Relaxed point defects in MoSi2N4 (R3m)

Each is one defect in a periodic cell, named by the atoms that it adds and removes. Nearby atoms may have rearranged, and its site needn't be the most stable one. Unless it was free, the lattice is the bulk crystal's, which may come from another functional.

One N vacancy (Mo12N47Si24, charge -3), loosely relaxed in r2SCAN+rVV10:
83
Lattice="-8.6501 -4.9941 0 -8.6501 4.9941 0 2.8834 -3.3294 -9.9978" pbc="T T T"
Mo -8.642 -4.994 -9.994
Mo -5.77 -4.987 -9.987
Mo -2.887 -4.996 -9.993
Mo -10.092 -2.504 -9.993
Mo -7.214 -2.502 -9.993
Mo -4.315 -2.494 -9.993
Mo -1.443 -2.503 -9.996
Mo -8.66 -0.009 -9.989
Mo -2.873 -0.011 -9.993
Mo -12.959 -2.491 -9.932
Mo 1.436 -2.496 -9.932
Mo -5.767 -0.016 -9.936
N -7.217 -5.785 -8.73
N -4.312 -5.78 -8.73
N -11.484 -3.349 -8.732
N -8.65 -3.334 -8.729
N -5.763 -3.322 -8.732
N -2.881 -3.334 -8.732
N -0.044 -3.349 -8.733
N -7.244 -0.871 -8.732
N -4.288 -0.867 -8.734
N -10.099 -0.842 -8.729
N -1.431 -0.84 -8.733
Si -5.768 1.662 -7.841
Si -7.201 -5.857 -6.99
Si -4.33 -5.857 -6.991
Si -11.559 -3.324 -6.992
Si -8.649 -3.333 -6.987
Si -5.765 -3.333 -6.991
Si -2.881 -3.332 -6.99
Si 0.028 -3.324 -6.993
Si -10.09 -0.835 -6.988
Si -7.186 -0.817 -6.993
Si -4.345 -0.816 -6.995
Si -1.442 -0.834 -6.991
N -13.001 -2.515 -6.597
N -5.766 0.029 -6.6
N -7.182 2.479 -6.595
N -8.652 -4.996 -6.474
N -5.766 -4.994 -6.48
N -10.09 -2.499 -6.472
N -7.207 -2.503 -6.473
N -4.324 -2.501 -6.474
N -1.443 -2.498 -6.474
N -11.531 0 -6.472
N -8.65 -0.004 -6.481
N -2.881 -0.004 -6.482
N -10.085 -4.169 -3.466
N -7.215 -4.168 -3.466
N -4.327 -4.165 -3.502
N -14.417 -1.665 -3.507
N -11.531 -1.669 -3.506
N -8.651 -1.667 -3.504
N -5.769 -1.67 -3.506
N -2.884 -1.668 -3.504
N -0.001 -1.661 -3.47
N -10.092 0.831 -3.502
N -7.211 0.829 -3.503
N -4.32 0.827 -3.503
Si -12.977 -2.501 -2.997
Si -10.09 -2.498 -2.967
Si -7.211 -2.497 -2.969
Si -4.325 -2.5 -2.988
Si -14.415 -0.008 -2.968
Si -11.534 -0.004 -2.99
Si -8.649 -0.003 -2.987
Si -5.766 -0.001 -2.999
Si -2.884 -0.006 -2.966
Si -10.095 2.495 -2.968
Si -7.202 2.494 -2.978
Si -8.649 -4.998 -2.91
N -12.964 -2.503 -1.261
N -4.333 -2.505 -1.256
N -11.534 -0.005 -1.257
N -8.647 0.006 -1.254
N -5.765 -0.004 -1.261
N -7.179 2.492 -1.253
N -8.646 -4.997 -1.177
N -10.079 -2.476 -1.247
N -7.223 -2.471 -1.249
N -14.399 -0.027 -1.248
N -2.896 -0.027 -1.245
N -10.121 2.491 -1.247

One N vacancy (Mo12N47Si24, charge -1), loosely relaxed in r2SCAN+rVV10:
83
Lattice="-8.6501 -4.9941 0 -8.6501 4.9941 0 2.8834 -3.3294 -9.9978" pbc="T T T"
Mo -8.646 -5.01 -9.991
Mo -5.779 -5.005 -9.993
Mo -12.975 -2.506 -9.995
Mo -4.318 -2.503 -9.993
Mo -1.432 -2.52 -9.986
Mo 1.436 -2.522 -9.985
Mo -2.872 -0.009 -9.996
N -10.104 -0.845 -8.769
N -7.188 -0.848 -8.768
N -7.218 -5.85 -8.733
N -4.344 -5.833 -8.745
N 0.002 -3.411 -8.738
N -11.53 -3.33 -8.74
N -8.649 -3.327 -8.747
N -5.764 -3.33 -8.739
N -2.875 -3.342 -8.738
N -1.43 -0.853 -8.735
N -4.3 -0.837 -8.746
N -5.769 1.652 -8.738
Si -7.25 -5.844 -6.976
Si -4.398 -5.807 -6.995
Si -11.514 -3.274 -6.989
Si -5.783 -3.278 -6.988
Si -2.864 -3.321 -6.976
Si -8.648 -3.246 -6.996
Si -4.251 -0.811 -6.997
Si -1.398 -0.848 -6.976
Si -7.134 -0.659 -7.012
Si -10.166 -0.649 -7.017
Si -8.658 1.347 -6.972
Si -5.784 1.674 -6.976
N -5.83 -4.959 -6.492
N -3.022 -4.967 -6.463
N -8.649 -4.936 -6.49
N -12.987 -2.471 -6.494
N -4.314 -2.47 -6.495
N -1.404 -2.515 -6.475
N -10.083 -2.384 -6.502
N -7.213 -2.392 -6.501
N -5.629 0.028 -6.465
N -2.82 0.035 -6.492
N -7.244 2.475 -6.476
N -10.091 -4.172 -3.504
N -7.207 -4.17 -3.505
N -4.324 -4.174 -3.509
N -14.411 -1.676 -3.506
N -11.533 -1.679 -3.503
N -8.652 -1.672 -3.507
N -5.768 -1.675 -3.509
N -2.882 -1.677 -3.514
N 0.006 -1.672 -3.51
N -10.086 0.816 -3.515
N -7.211 0.819 -3.509
N -4.323 0.821 -3.503
Si -8.648 -5.003 -2.999
Si -12.972 -2.51 -2.993
Si -10.092 -2.509 -2.995
Si -7.208 -2.506 -3
Si -4.325 -2.509 -3.009
Si -14.414 -0.011 -3.001
Si -11.532 -0.013 -3.002
Si -8.648 -0.013 -2.987
Si -5.764 -0.012 -3.001
Si -2.881 -0.014 -3.002
Si -10.086 2.486 -3.014
Si -7.204 2.488 -3.006
N -8.649 -5.003 -1.258
N -12.967 -2.513 -1.251
N -10.094 -2.515 -1.252
N -7.219 -2.505 -1.258
N -4.334 -2.511 -1.27
N -14.416 -0.011 -1.259
N -11.53 -0.014 -1.26
N -8.644 -0.012 -1.253
N -5.764 -0.009 -1.258
N -2.88 -0.021 -1.26
N -10.075 2.48 -1.273
N -7.194 2.486 -1.262
Mo -5.773 -1.676 -0.005
Mo -12.979 0.825 -0.005
Mo -10.083 0.823 -0.004
Mo -11.529 3.303 -0.022
Mo -8.637 3.32 -0.005

One N vacancy (Mo12N47Si24, charge -2, atomic moments summing to 0.8 μB), loosely relaxed in r2SCAN+rVV10:
83
Lattice="-8.6501 -4.9941 0 -8.6501 4.9941 0 2.8834 -3.3294 -9.9978" pbc="T T T"
Mo -11.532 -4.993 -9.991
Mo -8.644 -5 -9.994
Mo -5.762 -4.998 -9.988
Mo -2.888 -4.993 -9.991
Mo -12.964 -2.493 -9.954
Mo -10.091 -2.508 -9.99
Mo -7.214 -2.505 -9.993
Mo -4.323 -2.492 -9.995
Mo -1.449 -2.505 -9.995
Mo -8.675 -0.018 -9.994
Mo -5.803 -0.016 -9.951
Mo 1.418 -2.528 -9.95
N -7.213 -5.808 -8.74
N -4.314 -5.795 -8.726
N -0.046 -3.358 -8.738
N -11.5 -3.341 -8.727
N -8.647 -3.339 -8.731
N -5.764 -3.327 -8.734
N -2.886 -3.329 -8.731
N -7.253 -0.868 -8.735
N -4.308 -0.853 -8.741
N -10.103 -0.843 -8.728
N -1.436 -0.838 -8.737
Si -5.744 1.674 -7.607
Si -7.192 -5.839 -7.001
Si -4.317 -5.842 -6.985
Si -11.54 -3.32 -6.986
Si -8.638 -3.327 -6.988
Si -5.757 -3.327 -6.994
Si -2.871 -3.327 -6.989
Si 0.03 -3.328 -7.005
Si -10.082 -0.831 -6.987
Si -7.189 -0.814 -7.003
Si -4.324 -0.817 -7.003
Si -1.432 -0.83 -6.995
N -12.992 -2.51 -6.568
N -5.753 0.052 -6.62
N -7.154 2.478 -6.619
N -8.639 -4.995 -6.479
N -5.759 -4.989 -6.482
N -10.08 -2.495 -6.469
N -7.195 -2.49 -6.476
N -4.316 -2.491 -6.477
N -1.425 -2.495 -6.478
N -11.522 0.005 -6.468
N -8.64 0.003 -6.48
N -2.872 0 -6.483
N -10.089 -4.171 -3.475
N -7.217 -4.169 -3.47
N -4.33 -4.168 -3.503
N -14.42 -1.666 -3.504
N -11.534 -1.672 -3.504
N -8.654 -1.669 -3.502
N -5.773 -1.669 -3.507
N -2.889 -1.671 -3.507
N -0.004 -1.664 -3.479
N -10.095 0.827 -3.504
N -7.215 0.83 -3.503
N -4.326 0.826 -3.504
Si -12.98 -2.502 -2.997
Si -10.092 -2.502 -2.972
Si -7.214 -2.5 -2.974
Si -4.33 -2.503 -2.995
Si -14.419 -0.008 -2.974
Si -11.537 -0.007 -2.993
Si -8.652 -0.005 -2.989
Si -5.771 -0.001 -2.999
Si -2.887 -0.008 -2.981
Si -10.097 2.492 -2.984
Si -7.207 2.494 -2.979
Si -8.653 -5 -2.925
N -12.972 -2.502 -1.256
N -4.341 -2.51 -1.259
N -11.534 -0.009 -1.256
N -8.649 -0.001 -1.251
N -5.772 -0.003 -1.259
N -2.898 -0.022 -1.252
N -10.116 2.487 -1.254
N -7.193 2.498 -1.251
N -8.655 -5.003 -1.187
N -10.081 -2.49 -1.246
N -7.219 -2.477 -1.246
N -14.403 -0.022 -1.245

One Si vacancy (Mo12N48Si23, charge -4), loosely relaxed in r2SCAN+rVV10:
83
Lattice="-8.6501 -4.9941 0 -8.6501 4.9941 0 2.8834 -3.3294 -9.9978" pbc="T T T"
Mo -5.766 -5.009 -9.991
Mo -8.642 0.002 -9.991
N -8.649 -3.334 -8.764
N -5.764 -3.331 -8.753
N -2.883 -3.329 -8.772
N -10.093 -0.837 -8.752
N -1.438 -0.841 -8.759
N -5.761 1.655 -8.845
N -7.205 -5.836 -8.738
N -4.324 -5.83 -8.737
N -11.542 -3.334 -8.74
N 0.011 -3.333 -8.741
N -7.205 -0.831 -8.737
N -4.323 -0.829 -8.746
Si -11.599 -3.296 -6.95
Si -8.65 -3.334 -7.014
Si -5.765 -3.337 -6.991
Si -2.881 -3.331 -7.02
Si 0.067 -3.297 -6.951
Si -10.086 -0.832 -6.99
Si -4.388 -0.797 -6.954
Si -1.446 -0.833 -6.995
Si -7.204 -5.904 -6.949
Si -4.325 -5.902 -6.949
Si -7.143 -0.798 -6.949
N -8.668 -4.972 -6.518
N -5.765 -4.992 -6.5
N -10.06 -2.498 -6.518
N -7.224 -2.53 -6.517
N -4.309 -2.527 -6.521
N -1.473 -2.498 -6.521
N -11.514 0.027 -6.518
N -8.652 -0.006 -6.5
N -2.88 -0.005 -6.505
N -12.822 -2.411 -6.334
N 1.291 -2.413 -6.338
N -5.765 -0.178 -6.337
N -10.096 -4.16 -3.524
N -7.206 -4.163 -3.523
N -4.323 -4.165 -3.507
N -14.417 -1.659 -3.509
N -11.523 -1.661 -3.5
N -8.648 -1.67 -3.508
N -5.765 -1.681 -3.5
N -2.884 -1.668 -3.509
N -0.012 -1.667 -3.517
N -10.091 0.83 -3.507
N -7.216 0.825 -3.508
N -4.318 0.826 -3.508
Si -8.652 -4.997 -3.026
Si -12.975 -2.499 -3.03
Si -10.09 -2.5 -2.994
Si -7.207 -2.503 -2.994
Si -4.323 -2.501 -2.994
Si -14.417 -0.004 -2.998
Si -11.531 -0.002 -2.996
Si -8.648 -0.004 -2.998
Si -5.766 -0.004 -3.033
Si -2.883 -0.001 -2.998
Si -10.092 2.496 -2.994
Si -7.21 2.495 -3.03
N -8.646 -4.996 -1.305
N -12.972 -2.5 -1.281
N -10.087 -2.503 -1.265
N -7.21 -2.501 -1.266
N -4.318 -2.5 -1.264
N -14.421 0.003 -1.268
N -11.532 0.001 -1.268
N -8.654 -0.01 -1.266
N -5.767 -0.003 -1.286
N -2.871 -0.006 -1.269
N -10.094 2.494 -1.266
N -7.207 2.5 -1.284
Mo -10.059 -4.179 -0.006
Mo -7.234 -4.171 -0.005
Mo -14.417 -1.664 -0.004
Mo -11.534 -1.671 -0.008
Mo -5.763 -1.668 -0.009
Mo -12.979 0.827 -0.003
Mo -10.086 0.833 -0.003
Mo -7.213 0.835 -0.015
Mo -4.319 0.826 -0.015
Mo -8.65 3.348 -0.01

One Si vacancy (Mo12N48Si23, charge -3, atomic moments summing to 0.8 μB), loosely relaxed in r2SCAN+rVV10:
83
Lattice="-8.6501 -4.9941 0 -8.6501 4.9941 0 2.8834 -3.3294 -9.9978" pbc="T T T"
Mo -5.767 -4.988 -9.991
Mo -12.984 -2.507 -9.992
Mo 1.45 -2.505 -9.993
Mo -8.656 -0.01 -9.992
N -5.766 1.66 -8.875
N -8.65 -3.335 -8.767
N -5.761 -3.318 -8.754
N -2.88 -3.331 -8.774
N -10.102 -0.841 -8.752
N -4.314 -0.834 -8.75
N -1.431 -0.841 -8.76
N -7.2 -5.824 -8.743
N -4.33 -5.824 -8.743
N -11.53 -3.344 -8.745
N -0.003 -3.342 -8.746
N -7.212 -0.833 -8.744
Si -8.648 -3.332 -7.009
Si -5.763 -3.332 -6.987
Si -2.881 -3.332 -7.015
Si -10.089 -0.835 -6.986
Si -1.439 -0.836 -6.993
Si -7.203 -5.901 -6.944
Si -4.325 -5.9 -6.944
Si -11.595 -3.3 -6.946
Si 0.065 -3.299 -6.947
Si -7.146 -0.798 -6.945
Si -4.382 -0.797 -6.949
N -8.663 -4.972 -6.518
N -5.764 -4.989 -6.505
N -10.061 -2.501 -6.517
N -7.223 -2.526 -6.517
N -4.307 -2.523 -6.52
N -1.47 -2.501 -6.522
N -11.517 0.025 -6.518
N -8.654 -0.006 -6.505
N -2.875 -0.007 -6.509
N -12.835 -2.42 -6.354
N 1.305 -2.421 -6.356
N -5.764 -0.162 -6.358
N -10.096 -4.16 -3.516
N -7.207 -4.163 -3.515
N -4.324 -4.166 -3.505
N -14.416 -1.66 -3.508
N -11.522 -1.661 -3.5
N -8.648 -1.667 -3.505
N -5.768 -1.68 -3.5
N -2.886 -1.669 -3.505
N -0.011 -1.666 -3.51
N -10.092 0.832 -3.505
N -7.215 0.826 -3.507
N -4.318 0.825 -3.507
Si -8.652 -4.997 -3.021
Si -12.973 -2.5 -3.034
Si -10.089 -2.499 -2.998
Si -7.209 -2.502 -2.997
Si -4.326 -2.502 -2.999
Si -14.417 -0.005 -3.001
Si -11.531 -0.002 -3
Si -8.648 -0.001 -3.002
Si -5.766 -0.004 -3.036
Si -2.884 -0.003 -3.001
Si -10.093 2.496 -2.997
Si -7.208 2.495 -3.034
N -8.65 -4.994 -1.293
N -12.964 -2.501 -1.279
N -10.083 -2.498 -1.262
N -7.216 -2.498 -1.261
N -4.329 -2.505 -1.262
N -14.415 -0.003 -1.264
N -11.533 0 -1.264
N -8.652 0.004 -1.264
N -5.765 -0.006 -1.281
N -2.879 -0.012 -1.264
N -10.097 2.495 -1.261
N -7.204 2.497 -1.28
Mo -11.524 -1.67 -0.007
Mo -5.775 -1.666 -0.007
Mo -12.978 0.825 -0.002
Mo -10.096 0.834 -0.002
Mo -7.2 0.837 -0.013
Mo -4.321 0.827 -0.014
Mo -8.645 3.337 -0.001
Mo -5.763 3.321 -0.006

One Mo vacancy (Mo11N48Si24, charge -4), loosely relaxed in r2SCAN+rVV10:
83
Lattice="-8.6501 -4.9941 0 -8.6501 4.9941 0 2.8834 -3.3294 -9.9978" pbc="T T T"
N -7.2 -5.802 -8.741
N -4.348 -5.84 -8.738
N -11.553 -3.349 -8.739
N -8.652 -3.305 -8.738
N -5.746 -3.347 -8.743
N -2.86 -3.345 -8.739
N 0.001 -3.193 -8.744
N -10.209 -0.902 -8.745
N -7.093 -0.9 -8.748
N -4.3 -0.841 -8.743
N -1.44 -0.808 -8.739
N -5.787 1.652 -8.737
Si 0 -3.316 -7.076
Si -10.103 -0.839 -7.077
Si -7.196 -0.839 -7.08
Si -7.206 -5.832 -7.014
Si -4.32 -5.825 -7.013
Si -11.528 -3.329 -7.013
Si -8.649 -3.326 -7.013
Si -5.77 -3.328 -7.017
Si -2.879 -3.332 -7.013
Si -4.328 -0.829 -7.016
Si -1.44 -0.838 -7.012
Si -5.77 1.662 -7.012
N -8.649 0 -6.566
N -8.648 -4.997 -6.489
N -5.766 -4.994 -6.483
N -12.972 -2.496 -6.486
N -10.089 -2.502 -6.475
N -7.21 -2.503 -6.479
N -4.327 -2.495 -6.493
N -1.448 -2.497 -6.477
N -11.536 0.005 -6.477
N -5.764 0.004 -6.479
N -2.883 -0.001 -6.484
N -7.202 2.498 -6.476
N -10.086 -4.162 -3.523
N -7.206 -4.162 -3.513
N -4.323 -4.167 -3.524
N -14.415 -1.665 -3.516
N -11.533 -1.668 -3.512
N -8.649 -1.664 -3.517
N -5.769 -1.66 -3.523
N 0.004 -1.66 -3.522
N -10.093 0.826 -3.522
N -7.211 0.834 -3.508
N -4.33 0.832 -3.521
N -2.883 -1.665 -3.431
Si -8.653 -4.997 -2.991
Si -12.973 -2.502 -2.99
Si -10.09 -2.502 -2.992
Si -7.203 -2.495 -2.993
Si -14.411 0.001 -2.99
Si -11.532 0.004 -2.993
Si -8.654 0.001 -2.988
Si -5.762 -0.003 -2.991
Si -7.211 2.5 -2.989
Si -4.337 -2.504 -2.925
Si -2.883 0.013 -2.923
Si -10.079 2.49 -2.925
N -8.67 -5.005 -1.265
N -4.442 -2.566 -1.256
N -12.973 -2.472 -1.263
N -10.085 -2.472 -1.263
N -7.231 -2.51 -1.265
N -14.436 -0.02 -1.262
N -11.534 0.025 -1.266
N -8.628 -0.016 -1.26
N -5.744 -0.014 -1.263
N -2.882 0.134 -1.253
N -9.976 2.43 -1.256
N -7.182 2.489 -1.261
Mo -7.232 -4.175 -0.003
Mo -8.648 -1.666 -0.003
Mo -5.756 -1.699 -0.004
Mo -11.53 -1.636 -0.002
Mo -7.18 0.818 -0.002
Mo -4.293 0.838 -0.003
Mo -1.474 0.834 -0.003
Mo -12.997 0.859 -0.004
Mo -10.075 0.858 -0.003
Mo -8.666 3.3 -0.004
Mo -5.763 3.326 -0.002

One Mo vacancy (Mo11N48Si24, charge -3, atomic moments summing to 0.9 μB), loosely relaxed in r2SCAN+rVV10:
83
Lattice="-8.6501 -4.9941 0 -8.6501 4.9941 0 2.8834 -3.3294 -9.9978" pbc="T T T"
N -7.205 -5.794 -8.743
N -4.348 -5.84 -8.741
N -5.743 -3.351 -8.747
N -11.561 -3.349 -8.743
N -8.65 -3.289 -8.746
N -2.862 -3.344 -8.74
N 0.01 -3.195 -8.746
N -10.204 -0.909 -8.747
N -7.06 -0.919 -8.733
N -4.295 -0.841 -8.747
N -1.44 -0.808 -8.741
N -5.799 1.643 -8.745
Si 0.002 -3.315 -7.068
Si -10.103 -0.841 -7.069
Si -7.192 -0.842 -7.062
Si -7.208 -5.829 -7.011
Si -4.321 -5.825 -7.01
Si -11.531 -3.329 -7.01
Si -8.651 -3.322 -7.012
Si -5.77 -3.328 -7.013
Si -2.878 -3.332 -7.009
Si -4.328 -0.829 -7.013
Si -1.441 -0.837 -7.01
Si -5.773 1.662 -7.012
N -8.648 -0.001 -6.571
N -8.65 -4.993 -6.495
N -5.766 -4.993 -6.488
N -12.976 -2.497 -6.493
N -10.092 -2.503 -6.479
N -7.211 -2.505 -6.476
N -4.328 -2.495 -6.498
N -1.447 -2.497 -6.48
N -11.535 0.004 -6.481
N -5.762 0.006 -6.477
N -2.884 -0.001 -6.489
N -7.203 2.501 -6.479
N -10.087 -4.159 -3.52
N -7.209 -4.162 -3.506
N -4.326 -4.167 -3.52
N -14.416 -1.665 -3.512
N -11.534 -1.664 -3.506
N -8.649 -1.664 -3.512
N -5.767 -1.661 -3.519
N 0.006 -1.659 -3.524
N -10.094 0.824 -3.524
N -7.211 0.833 -3.504
N -4.328 0.832 -3.517
N -2.882 -1.666 -3.427
Si -8.656 -4.998 -2.992
Si -12.974 -2.502 -2.993
Si -10.091 -2.499 -2.995
Si -7.204 -2.495 -2.996
Si -14.415 0.001 -2.993
Si -11.534 0.007 -2.994
Si -8.654 0.001 -2.991
Si -5.762 -0.003 -2.996
Si -7.211 2.5 -2.993
Si -4.336 -2.506 -2.933
Si -2.88 0.013 -2.932
Si -10.075 2.487 -2.944
N -8.683 -5.015 -1.257
N -4.438 -2.574 -1.254
N -12.973 -2.473 -1.26
N -10.089 -2.465 -1.26
N -7.23 -2.51 -1.263
N -14.444 -0.019 -1.259
N -11.533 0.041 -1.258
N -8.626 -0.021 -1.256
N -5.744 -0.014 -1.262
N -2.872 0.134 -1.252
N -9.943 2.41 -1.271
N -7.179 2.489 -1.257
Mo -7.237 -4.175 -0.002
Mo -14.411 -1.667 -0.002
Mo -8.647 -1.669 -0.002
Mo -5.758 -1.691 -0.002
Mo -11.534 -1.63 -0.002
Mo -7.181 0.819 -0.002
Mo -4.3 0.835 -0.001
Mo -1.496 0.846 -0.001
Mo -13.016 0.873 -0.002
Mo -10.058 0.862 -0.003
Mo -8.662 3.285 -0.002

One Mo vacancy (Mo11N48Si24, charge -5, atomic moments summing to 0.8 μB), loosely relaxed in r2SCAN+rVV10:
83
Lattice="-8.6501 -4.9941 0 -8.6501 4.9941 0 2.8834 -3.3294 -9.9978" pbc="T T T"
N -7.202 -5.808 -8.74
N -4.343 -5.837 -8.74
N -11.548 -3.345 -8.739
N -8.649 -3.314 -8.734
N -5.75 -3.344 -8.743
N -2.869 -3.339 -8.735
N 0.001 -3.202 -8.73
N -10.202 -0.897 -8.73
N -7.099 -0.897 -8.732
N -4.305 -0.838 -8.742
N -1.441 -0.813 -8.74
N -5.779 1.656 -8.733
Si 0 -3.322 -7.073
Si -10.097 -0.835 -7.074
Si -7.202 -0.836 -7.076
Si -7.207 -5.837 -7.018
Si -4.316 -5.822 -7.018
Si -11.524 -3.326 -7.016
Si -8.65 -3.328 -7.012
Si -5.774 -3.325 -7.021
Si -2.881 -3.331 -7.012
Si -4.332 -0.827 -7.019
Si -1.441 -0.842 -7.017
Si -5.768 1.663 -7.011
N -8.649 -5.001 -6.487
N -5.766 -4.994 -6.485
N -12.968 -2.493 -6.485
N -10.086 -2.505 -6.468
N -7.214 -2.506 -6.471
N -4.332 -2.493 -6.491
N -1.452 -2.497 -6.471
N -11.538 0.009 -6.471
N -8.649 0 -6.526
N -5.763 0.009 -6.471
N -2.883 0 -6.486
N -7.198 2.496 -6.468
N -10.082 -4.164 -3.53
N -7.202 -4.16 -3.515
N -4.32 -4.17 -3.53
N -14.415 -1.665 -3.516
N -11.533 -1.673 -3.514
N -8.649 -1.665 -3.516
N -5.77 -1.656 -3.53
N -2.883 -1.665 -3.472
N 0.005 -1.656 -3.529
N -10.096 0.823 -3.528
N -7.214 0.836 -3.51
N -4.334 0.831 -3.528
Si -8.651 -4.997 -2.992
Si -12.974 -2.507 -2.985
Si -10.089 -2.507 -2.989
Si -7.2 -2.493 -2.989
Si -14.407 0.003 -2.987
Si -11.532 0.002 -2.994
Si -8.657 0.003 -2.987
Si -5.764 -0.002 -2.992
Si -7.215 2.502 -2.986
Si -4.331 -2.501 -2.928
Si -2.883 0.006 -2.926
Si -10.085 2.492 -2.929
N -8.663 -5.002 -1.268
N -4.435 -2.562 -1.271
N -12.974 -2.478 -1.262
N -10.085 -2.478 -1.264
N -7.225 -2.507 -1.264
N -14.431 -0.015 -1.263
N -11.533 0.016 -1.269
N -8.632 -0.014 -1.262
N -5.751 -0.009 -1.267
N -2.882 0.128 -1.269
N -9.982 2.434 -1.271
N -7.187 2.492 -1.262
Mo -7.228 -4.174 -0.002
Mo -8.65 -1.666 -0.003
Mo -5.75 -1.685 -0.002
Mo -11.53 -1.641 -0.002
Mo -7.184 0.822 -0.003
Mo -4.301 0.828 -0.001
Mo -1.465 0.824 -0.001
Mo -12.981 0.857 -0.002
Mo -10.086 0.855 -0.003
Mo -8.671 3.312 -0.002
Mo -5.765 3.327 -0.002

One interstitial N atom (Mo12N49Si24, charge +1, atomic moments summing to 1.4 μB), loosely relaxed in r2SCAN+rVV10:
85
Lattice="-8.6501 -4.9941 0 -8.6501 4.9941 0 2.8834 -3.3294 -9.9978" pbc="T T T"
Mo -7.196 -7.489 -9.997
Mo -10.09 -2.505 -9.993
Mo -7.211 -2.51 -9.997
Mo -8.645 -0.006 -9.971
N -7.206 -5.828 -8.752
N -4.327 -5.825 -8.752
N -11.535 -3.325 -8.766
N -5.772 -3.34 -8.766
N -2.888 -3.331 -8.77
N 0.011 -3.331 -8.752
N -4.323 -0.833 -8.776
N -1.439 -0.83 -8.777
N -8.651 -3.34 -8.746
N -10.095 -0.834 -8.736
N -7.198 -0.84 -8.736
N -5.756 1.665 -8.745
Si -7.208 -5.832 -7.003
Si -4.327 -5.825 -7.003
Si -11.532 -3.314 -7.024
Si -8.654 -3.333 -6.998
Si -5.781 -3.34 -7.024
Si -2.884 -3.338 -7.034
Si 0.017 -3.339 -7.011
Si -10.089 -0.831 -6.99
Si -7.204 -0.838 -6.99
Si -4.33 -0.83 -7.039
Si -1.434 -0.83 -7.04
Si -5.76 1.665 -6.997
N -4.341 -2.506 -6.568
N -1.428 -2.506 -6.567
N -2.883 0.015 -6.57
N -8.654 -5.001 -6.499
N -5.77 -4.995 -6.499
N -12.97 -2.494 -6.497
N -10.093 -2.496 -6.494
N -7.211 -2.505 -6.494
N -11.535 0.005 -6.496
N -8.645 -0.002 -6.487
N -5.758 -0.003 -6.495
N -7.203 2.494 -6.494
N -2.88 -1.666 -4.793
N -10.097 -4.162 -3.511
N -7.215 -4.167 -3.524
N -4.328 -4.159 -3.51
N -14.417 -1.665 -3.535
N -11.532 -1.659 -3.525
N -8.65 -1.666 -3.533
N -5.766 -1.672 -3.511
N -0.002 -1.67 -3.511
N -10.089 0.835 -3.511
N -7.202 0.826 -3.526
N -4.319 0.833 -3.513
N -2.884 -1.667 -3.397
Si -8.648 -4.994 -3.002
Si -12.977 -2.483 -3.021
Si -10.088 -2.484 -3.017
Si -7.223 -2.505 -3.017
Si -14.428 -0.011 -3.019
Si -11.533 -0.004 -3.003
Si -8.639 -0.012 -3.018
Si -5.767 -0.001 -3.007
Si -7.194 2.49 -3.022
Si -4.419 -2.552 -2.912
Si -2.883 0.106 -2.914
Si -9.998 2.441 -2.913
N -8.651 -4.997 -1.262
N -12.97 -2.499 -1.277
N -10.089 -2.502 -1.272
N -7.206 -2.498 -1.272
N -14.413 0.004 -1.274
N -11.533 0.004 -1.263
N -8.652 -0.002 -1.274
N -5.762 -0.006 -1.268
N -7.211 2.497 -1.278
N -4.315 -2.495 -1.225
N -2.878 -0.013 -1.227
N -10.095 2.497 -1.226
Mo -7.207 -4.159 -0.014
Mo -14.416 -1.665 -0.025
Mo -11.528 -1.667 -0.015
Mo -8.651 -1.669 -0.015
Mo -5.772 -1.663 -0.001
Mo -7.209 0.831 -0.022
Mo -4.329 0.833 -0.009
Mo -8.643 3.334 -0.001

One interstitial N atom (Mo12N49Si24, charge -1), loosely relaxed in r2SCAN+rVV10:
85
Lattice="-8.6501 -4.9941 0 -8.6501 4.9941 0 2.8834 -3.3294 -9.9978" pbc="T T T"
N -4.318 -5.817 -8.751
N -11.521 -3.327 -8.751
N -5.758 -3.318 -8.762
N -2.878 -3.329 -8.768
N 0.037 -3.344 -8.795
N -10.072 -0.826 -8.762
N -7.197 -0.834 -8.781
N -4.31 -0.822 -8.76
N -1.434 -0.816 -8.839
N -5.753 1.664 -8.759
N -7.223 -5.81 -8.725
N -8.642 -3.337 -8.736
Si 0.034 -3.355 -7.078
Si -7.263 -5.845 -6.981
Si -4.337 -5.835 -7.01
Si -8.683 -3.388 -6.99
Si -11.527 -3.349 -7.019
Si -5.771 -3.345 -7.019
Si -2.865 -3.337 -7.033
Si -7.21 -0.864 -7.035
Si -10.09 -0.844 -7.017
Si -4.318 -0.843 -7.028
Si -5.76 1.65 -7.015
N -1.382 -2.562 -6.649
N -5.788 -5.007 -6.502
N -12.974 -2.506 -6.51
N -10.1 -2.507 -6.493
N -7.221 -2.527 -6.514
N -4.324 -2.51 -6.525
N -11.538 -0.013 -6.513
N -8.639 -0.021 -6.532
N -5.776 -0.022 -6.521
N -7.203 2.471 -6.505
N -8.698 -5.033 -6.362
N -2.932 0.019 -6.447
Si -1.554 -0.955 -6.033
N -2.183 -1.864 -4.649
N -10.071 -4.129 -3.512
N -7.182 -4.118 -3.513
N -4.296 -4.114 -3.527
N -14.383 -1.612 -3.534
N -11.507 -1.628 -3.53
N -8.629 -1.638 -3.521
N -5.778 -1.628 -3.523
N 0.122 -1.606 -3.492
N -10.048 0.809 -3.516
N -7.183 0.867 -3.516
N -4.324 0.905 -3.522
N -2.974 -1.5 -3.42
Si -10.023 2.525 -3.188
Si -8.607 -4.96 -2.988
Si -10.067 -2.451 -3.007
Si -7.204 -2.465 -3.002
Si -4.373 -2.472 -2.986
Si -12.956 -2.433 -3.028
Si -14.392 0.04 -3.012
Si -11.5 0.036 -3.008
Si -8.616 0.02 -3.001
Si -5.749 0.037 -3.009
Si -7.146 2.528 -2.99
Si -2.891 0.15 -2.931
N -10.071 2.512 -1.351
N -8.635 -4.966 -1.26
N -12.958 -2.475 -1.296
N -10.08 -2.481 -1.269
N -7.2 -2.481 -1.264
N -4.32 -2.486 -1.271
N -14.399 0.018 -1.273
N -11.529 0.012 -1.272
N -8.62 0.004 -1.266
N -5.748 0.01 -1.273
N -7.173 2.501 -1.262
N -2.868 0.047 -1.242
Mo -7.195 -4.151 -0.009
Mo -10.071 -4.143 -0.003
Mo -14.383 -1.663 -0.016
Mo -11.542 -1.659 -0.012
Mo -8.645 -1.652 -0.003
Mo -5.751 -1.657 -0.012
Mo -2.859 -1.663 -0.047
Mo -12.963 0.836 -0.008
Mo -10.076 0.843 -0.035
Mo -7.19 0.844 -0.012
Mo -4.319 0.868 -0.012
Mo -8.642 3.334 -0.034
